Relaxed crystal structures

YFe3GaB (P6/mmm), relaxed in r2SCAN:
{"group": "P6/mmm", "cell": {"a": 5.242, "c": 6.891}, "sites": [["Y", "1a", 0, 0, 0], ["Y", "1b", 0, 0, 0.5], ["Ga", "2c", "1/3", "2/3", 0], ["B", "2d", "1/3", "2/3", 0.5], ["Fe", "6i", 0.5, 0, 0.2936]]}

Fe20Ga3B6 (Fm-3m), relaxed in r2SCAN:
{"group": "Fm-3m", "cell": {"a": 10.729}, "sites": [["Ga", "4a", 0, 0, 0], ["Ga", "8c", 0.25, 0.25, 0.25], ["Fe", "32f", 0.3852, 0.3852, 0.3852], ["Fe", "48h", 0, 0.1717, 0.1717], ["B", "24e", 0.2763, 0, 0]]}

Fe2GaB (P-6m2), relaxed in r2SCAN:
{"group": "P-6m2", "cell": {"a": 2.764, "c": 6.651}, "sites": [["B", "1a", 0, 0, 0], ["Fe", "2h", "1/3", "2/3", 0.194], ["Ga", "1f", "2/3", "1/3", 0.5]]}

Fe3GaB2 (P6/mmm), relaxed in r2SCAN:
{"group": "P6/mmm", "cell": {"a": 5.157, "c": 2.79}, "sites": [["Ga", "1a", 0, 0, 0], ["B", "2c", "1/3", "2/3", 0], ["Fe", "3g", 0.5, 0, 0.5]]}
